Relaxed structures from a DFT study of these cases:
- bis(cyclopentadienyl)cobalt adsorbed on a full inhibitor layer of bis(dimethylamino)dimethylsilane (bound by SiMe2(NMe2)2 + H* → SiC4H12N* + C2H7N; 2.1 per nm²) on amorphous SiO2 with 4.1 OH per nm²
- the reaction O-H* + CoCp2 → O-Co(C5H5)* + CpH (CoCp2 = bis(cyclopentadienyl)cobalt) at a full inhibitor layer of bis(dimethylamino)dimethylsilane (bound by SiMe2(NMe2)2 + H* → SiC4H12N* + C2H7N; 2.1 per nm²) on amorphous SiO2 with 4.1 OH per nm²
- the reaction O-[C4H12NSi]* + CoCp2 → O-Co(C5H5)* + [C4H12NSi]C5H5 (CoCp2 = bis(cyclopentadienyl)cobalt) at a full inhibitor layer of bis(dimethylamino)dimethylsilane (bound by SiMe2(NMe2)2 + H* → SiC4H12N* + C2H7N; 2.1 per nm²) on amorphous SiO2 with 4.1 OH per nm²
- bis(cyclopentadienyl)cobalt adsorbed on a full inhibitor layer of bis(dimethylamino)dimethylsilane (bound by SiMe2(NMe2)2 + H* → SiC4H12N* + C2H7N; 2.1 per nm²), less one molecule per cell, on amorphous SiO2 with 4.1 OH per nm²
- the reaction O-H* + CoCp2 → O-Co(C5H5)* + CpH (CoCp2 = bis(cyclopentadienyl)cobalt) at a full inhibitor layer of bis(dimethylamino)dimethylsilane (bound by SiMe2(NMe2)2 + H* → SiC4H12N* + C2H7N; 2.1 per nm²), less one molecule per cell, on amorphous SiO2 with 4.1 OH per nm²
- the reaction O-[C4H12NSi]* + CoCp2 → O-Co(C5H5)* + [C4H12NSi]C5H5 (CoCp2 = bis(cyclopentadienyl)cobalt) at a full inhibitor layer of bis(dimethylamino)dimethylsilane (bound by SiMe2(NMe2)2 + H* → SiC4H12N* + C2H7N; 2.1 per nm²), less one molecule per cell, on amorphous SiO2 with 4.1 OH per nm²

They can include metastable forms and reference structures, such as a clean host or a free molecule. Learned potentials proposed many of the starting structures, and made any amorphous part.

A slab (C22CoH55N3O60Si32, net moment 1 μB), relaxed in r2SCAN+rVV10 with the first 34 atoms held:
173
Lattice="12.0481 0 0 -0.1842 12.0409 0 0 0 27.5" pbc="T T F"
H 6.495 8.504 6
H 1.397 2.37 6.221
H 5.891 4.253 6.189
H 11.44 11.547 6.235
O 0.269 11.591 6.618
O 0.771 2.226 6.933
O 8.161 3.645 7.092
H 10.633 4.226 7.212
Si 6.606 3.958 7.436
Si 6.571 8.685 7.449
Si 0.771 0.764 7.654
O 7.192 10.182 7.743
H 2.94 4.14 7.884
Si 9.444 3.98 8.027
O 5.941 2.668 8.148
O 7.549 7.546 8.092
O 5.076 8.57 8.086
O 2.237 0.405 8.21
O 6.488 5.182 8.481
O 9.145 0.083 8.704
O 11.695 0.874 8.784
O 9.067 5.368 8.81
O 3.884 10.753 8.875
O 9.703 2.679 8.951
Si 7.654 6.183 8.968
Si 7.948 10.878 9
Si 3.326 0.06 9.347
Si 10.2 1.178 9.301
Si 4.285 9.267 9.312
O 8.806 9.659 9.647
O 2.968 8.441 9.835
O 6.863 11.426 10.101
O 5.329 9.28 10.562
O 2.308 11.819 10.685
Si 3.005 4.295 9.335
O 3.007 5.892 9.469
O 4.472 1.163 9.661
Si 5.362 2.516 9.664
O 4.375 3.742 9.99
O 1.794 3.606 10.168
O 7.312 6.463 10.518
Si 2.851 7.024 10.578
O 6.538 2.631 10.787
O 10.349 1.098 10.904
Si 9.195 9.475 11.213
O 1.415 6.803 11.298
O 10.681 10.017 11.446
O 11.734 3.254 11.594
O 4.142 7.033 11.575
Si 1.299 3.319 11.689
O 9.017 7.967 11.737
Si 7.102 11.489 11.705
O 9.047 3.162 11.808
Si 4.986 8.394 11.915
O 7.966 0.858 12.017
Si 10.456 2.339 11.956
Si 7.606 2.428 11.992
Si 7.685 7.065 11.963
Si 2.007 0.301 12.131
O 8.16 10.345 12.108
O 1.989 1.935 12.227
O 0.31 11.855 12.329
O 6.416 7.941 12.524
O 1.682 4.587 12.66
Si 11.44 10.607 12.742
O 5.859 11.342 12.733
Si 1.148 6.13 12.756
O 4.005 9.251 12.867
O 8.018 5.915 13.024
O 0.327 9.383 13.227
O 11.671 6.179 13.311
O 2.738 11.61 13.255
O 10.736 1.775 13.439
O 7.047 2.732 13.483
H 4.895 5.71 13.464
O 1.915 7.169 13.763
O 10.353 11.186 13.815
Si 3.359 10.274 13.945
H 5.116 4.06 14.035
C 4.768 5.053 14.326
Si 1.132 8.505 14.326
H 7.892 10.23 14.381
Si 5.926 11.31 14.386
Si 10.253 0.631 14.467
H 3.695 4.998 14.525
Si 8.51 5.743 14.564
O 8.686 0.914 14.738
Si 7.356 1.845 14.835
O 9.202 4.3 14.765
Si 11.263 6.555 14.868
O 9.673 6.845 14.891
O 2.288 9.484 14.875
O 7.099 10.336 14.918
O 4.535 10.719 14.943
O 6.15 0.774 14.96
O -0.002 7.933 15.327
H 8.786 3.768 15.47
O 7.261 5.986 15.549
H 5.278 8.128 15.672
O 11.775 5.391 15.832
Si 5.655 5.722 15.802
O 11.039 0.697 15.867
H 1.563 0.818 15.976
H 10.198 9.598 15.987
O 7.482 2.78 16.131
H 4.158 3.225 16.196
C 4.964 7.345 16.367
H 3.873 7.352 16.403
H 2.612 11.659 16.393
H 6.753 3.439 16.456
C 1.891 0.119 16.745
H 1.602 3.292 16.717
H 8.913 10.483 16.826
C 9.96 10.168 16.885
H 0 2.634 16.966
N 5.654 4.457 17.036
N 0.673 11.174 17.012
Si 11.066 11.645 17.1
C 4.501 3.561 17.175
H 4.809 11.418 17.309
C 0.733 3.328 17.378
Si 0.099 5.062 17.414
H 2.325 6.066 17.373
H 5.341 7.626 17.352
H 7.495 0.347 17.53
H 2.018 9.649 17.527
H 2.171 0.7 17.639
H 8.916 4.558 17.632
H 3.666 4.045 17.696
H 10.037 9.484 17.733
H 4.793 2.676 17.75
H 1.143 7.296 17.783
C 1.131 10.151 17.932
H 10.072 3.271 17.993
C 1.42 6.256 17.955
H 7.199 8.881 18.024
H 9.548 6.921 18.082
H 0.356 9.395 18.079
C 5.216 11.91 18.179
C 6.744 0.377 18.304
C 9.699 4.238 18.333
H 6.962 5.581 18.257
H 1.045 2.972 18.362
C 6.142 4.87 18.358
N 10.772 5.212 18.429
C 10.802 0.454 18.698
H 9.747 0.741 18.71
C 10.269 6.52 18.813
H 11.401 1.347 18.882
H 6.507 3.996 18.907
H 5.346 5.342 18.949
H 11.087 7.236 18.91
H 1.402 10.556 18.921
H 1.669 6.132 19.011
C 7.011 9.113 19.063
H 9.222 4.092 19.311
C 4.741 0.088 19.401
H 4.903 8.419 19.383
H 10.778 11.814 19.539
C 6.887 0.965 19.584
H 8.96 10.021 19.71
Co 6.263 10.923 19.695
H 3.554 11.822 19.651
H 9.759 6.465 19.782
C 5.811 8.845 19.782
H 7.781 1.414 19.988
C 7.96 9.708 19.964
C 5.684 0.7 20.297
C 5.966 9.407 21.071
C 7.312 9.907 21.195
H 5.488 0.966 21.326
H 5.216 9.431 21.847
H 7.728 10.381 22.071

A slab (C22CoH55N3O60Si32, net moment 1 μB), relaxed in r2SCAN+rVV10 with the first 34 atoms held:
173
Lattice="12.0481 0 0 -0.1842 12.0409 0 0 0 27.5" pbc="T T F"
H 6.495 8.504 6
H 1.397 2.37 6.221
H 5.891 4.253 6.189
H 11.44 11.547 6.235
O 0.269 11.591 6.618
O 0.771 2.226 6.933
O 8.161 3.645 7.092
H 10.633 4.226 7.212
Si 6.606 3.958 7.436
Si 6.571 8.685 7.449
Si 0.771 0.764 7.654
O 7.192 10.182 7.743
H 2.94 4.14 7.884
Si 9.444 3.98 8.027
O 5.941 2.668 8.148
O 7.549 7.546 8.092
O 5.076 8.57 8.086
O 2.237 0.405 8.21
O 6.488 5.182 8.481
O 9.145 0.083 8.704
O 11.695 0.874 8.784
O 9.067 5.368 8.81
O 3.884 10.753 8.875
O 9.703 2.679 8.951
Si 7.654 6.183 8.968
Si 7.948 10.878 9
Si 3.326 0.06 9.347
Si 10.2 1.178 9.301
Si 4.285 9.267 9.312
O 8.806 9.659 9.647
O 2.968 8.441 9.835
O 6.863 11.426 10.101
O 5.329 9.28 10.562
O 2.308 11.819 10.685
Si 3.004 4.295 9.335
O 3.003 5.891 9.47
O 4.472 1.163 9.662
Si 5.362 2.516 9.665
O 4.375 3.743 9.991
O 1.793 3.603 10.167
O 7.311 6.464 10.517
Si 2.849 7.024 10.579
O 6.537 2.63 10.79
O 10.349 1.097 10.904
Si 9.194 9.475 11.213
O 1.414 6.807 11.3
O 10.681 10.018 11.441
O 11.732 3.253 11.593
O 4.141 7.033 11.576
Si 1.298 3.318 11.688
O 9.017 7.967 11.738
Si 7.101 11.488 11.705
O 9.047 3.159 11.807
Si 4.986 8.393 11.915
O 7.968 0.855 12.016
Si 10.455 2.337 11.956
Si 7.606 2.426 11.995
Si 7.686 7.064 11.962
Si 2.008 0.301 12.132
O 8.159 10.344 12.108
O 1.988 1.935 12.228
O 0.311 11.853 12.329
O 6.416 7.939 12.524
O 1.679 4.587 12.659
Si 11.442 10.603 12.737
O 5.859 11.341 12.734
Si 1.146 6.131 12.756
O 4.005 9.25 12.869
O 8.019 5.911 13.019
O 0.331 9.377 13.215
O 11.667 6.185 13.307
O 2.741 11.61 13.255
O 10.738 1.77 13.438
H 4.893 5.696 13.447
O 7.051 2.725 13.488
O 1.912 7.165 13.769
O 10.357 11.179 13.815
Si 3.359 10.273 13.946
H 5.133 4.045 14.006
C 4.775 5.032 14.304
Si 1.129 8.505 14.323
H 7.893 10.227 14.378
Si 5.927 11.304 14.387
Si 10.259 0.625 14.466
H 3.702 4.964 14.503
Si 8.509 5.735 14.559
O 8.691 0.905 14.742
O 9.207 4.292 14.75
Si 7.362 1.838 14.84
Si 11.258 6.558 14.864
O 9.667 6.842 14.889
O 2.283 9.486 14.874
O 7.099 10.326 14.914
O 4.534 10.717 14.946
O 6.157 0.767 14.967
O -0.009 7.938 15.324
H 8.805 3.766 15.466
O 7.26 5.969 15.544
H 5.319 8.118 15.691
O 11.774 5.395 15.826
Si 5.652 5.701 15.785
O 11.051 0.695 15.862
H 1.575 0.814 16.005
H 10.191 9.614 16.001
O 7.489 2.772 16.137
H 4.171 3.191 16.166
H 3.859 7.343 16.308
C 4.95 7.322 16.344
H 2.608 11.629 16.396
H 6.758 3.429 16.457
H 1.596 3.294 16.648
C 1.902 0.106 16.766
H 0.006 2.628 16.941
C 9.957 10.182 16.902
H 8.91 10.498 16.85
N 5.644 4.44 17.022
N 0.67 11.179 17.044
C 4.495 3.536 17.148
Si 11.066 11.659 17.112
C 0.748 3.322 17.337
H 2.324 6.072 17.348
H 4.816 11.488 17.335
Si 0.108 5.054 17.402
H 5.263 7.571 17.36
H 7.512 0.392 17.545
H 1.996 9.627 17.527
H 8.907 4.623 17.606
H 2.208 0.676 17.658
H 4.784 2.658 17.735
H 3.648 4.017 17.653
H 10.039 9.494 17.747
H 1.144 7.286 17.81
H 10.044 3.294 17.856
C 1.122 10.139 17.949
C 1.429 6.243 17.952
H 7.193 8.924 18.012
H 0.337 9.395 18.096
H 9.586 6.934 18.186
C 5.234 11.97 18.205
C 6.766 0.425 18.324
H 1.091 2.96 18.308
C 9.692 4.239 18.272
C 6.115 4.856 18.349
H 6.932 5.573 18.256
N 10.782 5.187 18.422
C 10.782 0.497 18.688
H 9.733 0.804 18.669
H 11.392 1.382 18.874
H 6.479 3.985 18.903
H 5.31 5.324 18.931
C 10.305 6.477 18.886
H 1.414 10.529 18.939
H 1.7 6.095 19
H 11.136 7.171 19.022
C 7.012 9.146 19.054
H 9.224 4.028 19.242
C 4.77 0.146 19.435
H 4.894 8.483 19.366
H 10.723 11.865 19.542
C 6.926 0.998 19.609
H 8.975 10.016 19.712
Co 6.282 10.959 19.708
H 3.581 11.887 19.689
C 5.808 8.888 19.771
H 9.796 6.374 19.852
H 7.828 1.433 20.009
C 7.97 9.715 19.962
C 5.724 0.742 20.328
C 5.974 9.426 21.069
C 7.326 9.907 21.196
H 5.539 1.001 21.36
H 5.225 9.45 21.847
H 7.751 10.366 22.076

A slab (C12H45N3O60Si32), relaxed in r2SCAN+rVV10 with the first 34 atoms held:
152
Lattice="12.0481 0 0 -0.1842 12.0409 0 0 0 27.5" pbc="T T F"
H 6.495 8.504 6
H 1.397 2.37 6.221
H 5.891 4.253 6.189
H 11.44 11.547 6.235
O 0.269 11.591 6.618
O 0.771 2.226 6.933
O 8.161 3.645 7.092
H 10.633 4.226 7.212
Si 6.606 3.958 7.436
Si 6.571 8.685 7.449
Si 0.771 0.764 7.654
O 7.192 10.182 7.743
H 2.94 4.14 7.884
Si 9.444 3.98 8.027
O 5.941 2.668 8.148
O 7.549 7.546 8.092
O 5.076 8.57 8.086
O 2.237 0.405 8.21
O 6.488 5.182 8.481
O 9.145 0.083 8.704
O 11.695 0.874 8.784
O 9.067 5.368 8.81
O 3.884 10.753 8.875
O 9.703 2.679 8.951
Si 7.654 6.183 8.968
Si 7.948 10.878 9
Si 3.326 0.06 9.347
Si 10.2 1.178 9.301
Si 4.285 9.267 9.312
O 8.806 9.659 9.647
O 2.968 8.441 9.835
O 6.863 11.426 10.101
O 5.329 9.28 10.562
O 2.308 11.819 10.685
Si 3.007 4.294 9.335
O 3.014 5.89 9.466
O 4.473 1.161 9.661
Si 5.364 2.514 9.667
O 4.376 3.74 9.992
O 1.795 3.608 10.169
O 7.307 6.463 10.517
Si 2.854 7.022 10.574
O 6.536 2.625 10.797
O 10.348 1.096 10.904
Si 9.191 9.472 11.213
O 1.418 6.801 11.29
O 10.677 10.012 11.442
O 11.73 3.252 11.592
O 4.141 7.034 11.577
Si 1.295 3.317 11.688
O 9.013 7.964 11.738
Si 7.097 11.487 11.706
O 9.045 3.156 11.818
Si 4.984 8.396 11.915
O 7.971 0.851 12.02
Si 10.455 2.334 11.959
Si 7.605 2.42 12.002
Si 7.68 7.064 11.962
Si 2.004 0.3 12.131
O 8.152 10.338 12.108
O 1.985 1.934 12.228
O 0.307 11.851 12.322
O 6.413 7.94 12.525
O 1.675 4.585 12.661
Si 1.145 6.131 12.745
Si 11.441 10.6 12.736
O 5.853 11.35 12.734
O 4.002 9.251 12.869
O 8.008 5.909 13.02
O 0.334 9.377 13.212
O 11.661 6.194 13.282
O 2.734 11.609 13.256
O 10.746 1.763 13.437
O 7.046 2.713 13.497
H 4.875 5.77 13.484
O 1.91 7.163 13.762
O 10.357 11.171 13.814
Si 3.356 10.275 13.948
H 5.132 4.115 14.022
C 4.768 5.096 14.334
Si 1.13 8.503 14.318
H 7.863 10.182 14.313
Si 5.923 11.298 14.389
Si 10.269 0.617 14.466
H 3.697 5.018 14.538
Si 8.511 5.732 14.554
O 8.705 0.909 14.748
O 9.201 4.285 14.739
Si 7.369 1.825 14.849
Si 11.261 6.557 14.843
O 9.671 6.835 14.881
O 2.282 9.482 14.875
O 7.098 10.31 14.886
O 4.529 10.718 14.946
O 6.169 0.753 14.986
O -0.012 7.934 15.316
H 8.814 3.764 15.466
O 7.275 5.971 15.555
H 5.368 8.161 15.722
O 11.784 5.381 15.785
Si 5.667 5.745 15.81
O 11.072 0.679 15.856
O 7.489 2.761 16.149
H 1.659 0.734 16.2
H 4.131 3.28 16.169
H 10.152 9.536 16.183
H 1.628 3.26 16.414
H 6.767 3.431 16.438
H 3.924 7.418 16.41
C 5.015 7.377 16.398
H 2.602 11.472 16.604
H 8.846 10.589 16.742
H 0.064 2.584 16.802
C 1.713 12.012 16.941
N 5.647 4.467 17.03
C 9.855 10.234 16.968
N 0.603 11.087 17.092
Si 11.028 11.664 17.133
C 0.833 3.266 17.164
C 4.493 3.576 17.153
H 2.407 6.014 17.208
Si 0.199 4.992 17.325
H 5.377 7.634 17.397
H 1.836 9.453 17.519
H 9.003 4.692 17.595
H 4.787 2.666 17.687
H 10.082 3.296 17.701
H 3.669 4.04 17.707
H 1.25 7.208 17.77
H 2.162 0.479 17.883
C 1.541 6.161 17.859
H 9.79 9.676 17.906
C 0.954 9.956 17.929
H 0.136 9.234 17.953
H 1.242 2.872 18.096
C 9.783 4.216 18.205
H 6.975 5.557 18.251
C 6.155 4.845 18.351
N 10.92 5.095 18.409
H 9.807 6.909 18.353
H 9.743 0.931 18.631
C 10.778 0.58 18.673
H 11.419 1.448 18.832
H 6.535 3.962 18.875
H 1.86 5.975 18.887
H 5.371 5.3 18.969
C 10.517 6.36 18.994
H 1.192 10.246 18.967
H 9.328 3.939 19.165
H 11.382 7 19.169
H 10.685 11.974 19.551
H 10.026 6.192 19.96

A slab (C22CoH55N3O60Si32, net moment 1 μB), relaxed in r2SCAN+rVV10 with the first 34 atoms held:
173
Lattice="12.0481 0 0 -0.1842 12.0409 0 0 0 27.5" pbc="T T F"
H 6.495 8.504 6
H 1.397 2.37 6.221
H 5.891 4.253 6.189
H 11.44 11.547 6.235
O 0.269 11.591 6.618
O 0.771 2.226 6.933
O 8.161 3.645 7.092
H 10.633 4.226 7.212
Si 6.606 3.958 7.436
Si 6.571 8.685 7.449
Si 0.771 0.764 7.654
O 7.192 10.182 7.743
H 2.94 4.14 7.884
Si 9.444 3.98 8.027
O 5.941 2.668 8.148
O 7.549 7.546 8.092
O 5.076 8.57 8.086
O 2.237 0.405 8.21
O 6.488 5.182 8.481
O 9.145 0.083 8.704
O 11.695 0.874 8.784
O 9.067 5.368 8.81
O 3.884 10.753 8.875
O 9.703 2.679 8.951
Si 7.654 6.183 8.968
Si 7.948 10.878 9
Si 3.326 0.06 9.347
Si 10.2 1.178 9.301
Si 4.285 9.267 9.312
O 8.806 9.659 9.647
O 2.968 8.441 9.835
O 6.863 11.426 10.101
O 5.329 9.28 10.562
O 2.308 11.819 10.685
Si 3.009 4.316 9.334
O 3.005 5.907 9.502
O 4.468 1.168 9.666
Si 5.358 2.523 9.661
O 4.373 3.751 9.986
O 1.795 3.636 10.168
O 7.278 6.493 10.498
Si 2.832 7.041 10.611
O 6.534 2.666 10.779
O 10.336 1.068 10.901
Si 9.236 9.48 11.197
O 1.385 6.813 11.324
O 10.729 10.01 11.413
O 11.734 3.24 11.539
O 4.111 7.067 11.624
O 9.072 3.163 11.726
Si 1.29 3.334 11.676
O 9.029 7.967 11.708
Si 7.127 11.456 11.735
Si 10.462 2.33 11.92
Si 7.677 7.099 11.929
Si 4.981 8.424 11.931
O 7.908 0.87 12.02
Si 7.629 2.45 11.951
Si 2.013 0.337 12.117
O 8.259 10.384 12.091
O 2.013 1.971 12.218
O 0.304 11.921 12.276
O 6.418 7.967 12.523
O 1.606 4.597 12.683
Si 11.49 10.634 12.69
Si 1.076 6.141 12.779
O 7.983 5.9 12.945
O 4.007 9.293 12.882
O 5.999 11.179 12.87
H 5.364 5.126 12.997
O 0.452 9.434 13.094
O 2.728 11.654 13.254
O 10.742 1.793 13.409
O 11.608 6.185 13.379
O 7.189 2.815 13.464
H 5.039 3.627 13.847
H 3.809 4.892 13.776
O 1.864 7.159 13.79
O 10.473 11.183 13.842
C 4.879 4.703 13.878
Si 3.364 10.33 13.949
Si 1.136 8.555 14.261
Si 10.331 0.63 14.454
Si 8.39 5.844 14.513
Si 5.981 11.316 14.536
O 8.763 0.897 14.742
O 6.149 0.882 14.819
Si 7.443 1.844 14.762
O 9.498 7.03 14.767
O 9.147 4.475 14.869
Si 11.092 6.738 14.853
O 2.294 9.498 14.858
O 4.499 10.797 14.973
O -0.099 8.097 15.207
H 4.241 7.642 15.302
Si 5.487 5.493 15.44
O 7.033 6.062 15.383
O 7.057 10.546 15.41
H 8.659 3.862 15.46
O 11.188 0.816 15.809
H 1.89 1.465 15.775
H 3.261 6.297 15.825
H 4.014 3.058 15.886
H 3.283 0.406 16.032
C 4.241 6.766 15.952
O 7.551 2.772 16.075
H 1.646 4.041 16.072
O 11.393 5.739 16.052
H 8.424 8.738 16.228
H 6.706 3.364 16.294
C 2.353 0.771 16.476
H 0.258 3.048 16.462
H 5.825 8.653 16.464
H 11.138 9.651 16.499
N 5.56 4.248 16.702
N 1.277 11.703 16.759
C 4.358 3.432 16.85
C 0.965 3.768 16.882
H 4.328 7.095 16.985
H 5.873 0.962 17.134
H 9.73 10.502 17.123
Si 11.653 12.002 17.067
C 7.909 8.678 17.176
H 2.875 10.408 17.157
C 10.807 10.371 17.245
H 10.037 3.397 17.276
H 3.551 4.004 17.318
C 6.513 8.591 17.292
Co 7.092 10.553 17.294
H 2.621 1.331 17.388
H 1.779 6.963 17.436
H 8.52 1.083 17.459
H 4.572 2.576 17.494
Si 0.02 5.246 17.458
C 1.926 10.714 17.607
H 1.536 3.268 17.663
H 1.308 9.821 17.703
C 6.437 0.378 17.84
H 6.879 5.34 17.92
C 7.857 0.432 18.006
H 8.848 4.485 17.992
C 6.029 4.671 18.022
H 9.092 7.114 18.028
C 9.779 3.937 18.188
C 1.062 6.609 18.18
H 10.975 9.941 18.236
C 8.523 7.994 18.371
H 0.442 7.464 18.463
C 11.587 0.961 18.625
H 12.012 1.963 18.571
H 6.337 3.792 18.599
N 10.852 4.826 18.588
H 5.245 5.195 18.581
C 6.201 7.962 18.576
H 2.14 11.097 18.621
C 5.733 11.419 18.69
H 4.7 11.123 18.778
H 10.531 1.071 18.875
H 9.244 8.6 18.93
C 8.037 11.49 18.948
H 9.57 3.197 18.97
H 5.198 7.828 18.963
H 1.625 6.289 19.06
C 7.335 7.605 19.199
C 6.845 10.819 19.344
H 9.033 11.254 19.283
H 0.021 0.44 19.459
C 10.663 5.384 19.906
H 9.711 5.929 19.987
H 6.8 9.983 20.021
H 11.465 6.076 20.157
H 7.405 7.144 20.177
H 10.647 4.593 20.668

A slab (C17CoH49N3O60Si32, net moment 1 μB), relaxed in r2SCAN+rVV10 with the first 34 atoms held:
162
Lattice="12.0481 0 0 -0.1842 12.0409 0 0 0 27.5" pbc="T T F"
H 6.495 8.504 6
H 1.397 2.37 6.221
H 5.891 4.253 6.189
H 11.44 11.547 6.235
O 0.269 11.591 6.618
O 0.771 2.226 6.933
O 8.161 3.645 7.092
H 10.633 4.226 7.212
Si 6.606 3.958 7.436
Si 6.571 8.685 7.449
Si 0.771 0.764 7.654
O 7.192 10.182 7.743
H 2.94 4.14 7.884
Si 9.444 3.98 8.027
O 5.941 2.668 8.148
O 7.549 7.546 8.092
O 5.076 8.57 8.086
O 2.237 0.405 8.21
O 6.488 5.182 8.481
O 9.145 0.083 8.704
O 11.695 0.874 8.784
O 9.067 5.368 8.81
O 3.884 10.753 8.875
O 9.703 2.679 8.951
Si 7.654 6.183 8.968
Si 7.948 10.878 9
Si 3.326 0.06 9.347
Si 10.2 1.178 9.301
Si 4.285 9.267 9.312
O 8.806 9.659 9.647
O 2.968 8.441 9.835
O 6.863 11.426 10.101
O 5.329 9.28 10.562
O 2.308 11.819 10.685
Si 3.005 4.301 9.332
O 3.01 5.896 9.473
O 4.47 1.164 9.662
Si 5.359 2.518 9.662
O 4.37 3.743 9.989
O 1.789 3.616 10.163
O 7.307 6.463 10.517
Si 2.853 7.028 10.582
O 6.531 2.648 10.785
O 10.334 1.09 10.905
Si 9.212 9.471 11.204
O 1.414 6.809 11.297
O 10.71 9.991 11.42
O 11.724 3.258 11.567
O 4.138 7.043 11.586
Si 1.287 3.324 11.678
O 9.024 7.961 11.725
Si 7.11 11.461 11.722
O 9.043 3.16 11.785
Si 10.45 2.343 11.938
Si 4.985 8.406 11.922
O 7.914 0.862 12.04
Si 7.598 2.438 11.986
Si 7.687 7.075 11.958
Si 1.993 0.31 12.119
O 8.213 10.364 12.09
O 1.978 1.944 12.222
O 0.294 11.866 12.293
O 6.414 7.941 12.526
O 1.656 4.589 12.661
Si 1.131 6.135 12.748
Si 11.444 10.607 12.715
O 5.91 11.227 12.786
O 3.991 9.254 12.874
O 8.022 5.917 13.016
O 0.343 9.394 13.212
O 11.648 6.196 13.293
O 2.704 11.615 13.252
O 10.741 1.79 13.424
H 4.927 5.637 13.353
O 7.08 2.789 13.483
O 1.895 7.16 13.773
O 10.375 11.191 13.797
Si 3.344 10.289 13.941
H 5.124 3.995 13.952
C 4.778 4.993 14.221
Si 1.123 8.511 14.317
Si 10.254 0.631 14.429
H 3.7 4.953 14.398
Si 5.939 11.284 14.448
Si 8.503 5.734 14.553
O 8.7 0.939 14.737
Si 7.355 1.845 14.803
O 9.206 4.296 14.764
O 6.117 0.819 14.863
Si 11.25 6.565 14.85
O 9.659 6.835 14.909
O 2.28 9.481 14.878
O 4.483 10.769 14.951
O 7.082 10.426 15.14
O -0.025 7.947 15.315
H 8.789 3.758 15.461
O 7.24 5.952 15.531
Si 5.627 5.68 15.707
H 5.339 8.108 15.693
O 11.058 0.69 15.833
O 11.785 5.398 15.802
O 7.466 2.742 16.14
H 4.12 3.194 16.093
H 3.812 7.324 16.107
H 10.134 9.456 16.095
H 1.656 0.658 16.183
H 8.957 10.732 16.199
C 4.892 7.287 16.262
H 1.58 3.234 16.41
H 6.735 3.406 16.408
H 2.57 11.372 16.59
H 0.017 2.561 16.803
C 9.776 10.238 16.766
C 1.682 11.921 16.917
N 5.589 4.433 16.96
Co 7.272 10.525 16.974
N 0.556 11.007 17.025
H 5.314 0.257 17.139
C 4.44 3.535 17.078
Si 11.003 11.63 17.055
C 0.789 3.24 17.164
Si 0.16 4.969 17.337
H 2.37 6.008 17.289
H 5.094 7.475 17.318
H 1.732 9.341 17.486
H 4.675 9.692 17.533
H 3.591 4.011 17.581
H 8.953 4.631 17.586
H 4.723 2.654 17.665
H 10.047 3.248 17.687
H 9.439 9.774 17.695
C 5.733 11.65 17.756
H 2.112 0.367 17.876
C 1.493 6.121 17.931
H 1.196 7.168 17.877
H 0.021 9.172 17.889
C 0.858 9.873 17.877
C 5.493 10.246 17.965
H 1.202 2.844 18.094
C 9.737 4.161 18.196
H 6.893 5.55 18.179
C 6.067 4.844 18.281
H 9.74 6.859 18.33
N 10.864 5.052 18.406
H 7.547 0.952 18.455
C 6.908 12.014 18.451
C 10.792 0.463 18.652
H 9.783 0.878 18.655
H 11.489 1.284 18.833
H 6.431 3.974 18.837
C 6.524 9.744 18.795
H 5.271 5.317 18.871
H 1.085 10.165 18.916
H 1.796 5.899 18.956
C 10.441 6.313 18.985
C 7.418 10.824 19.047
H 6.646 8.726 19.133
H 9.284 3.876 19.155
H 11.299 6.957 19.178
H 10.691 11.81 19.493
H 8.344 10.752 19.599
H 9.932 6.141 19.94
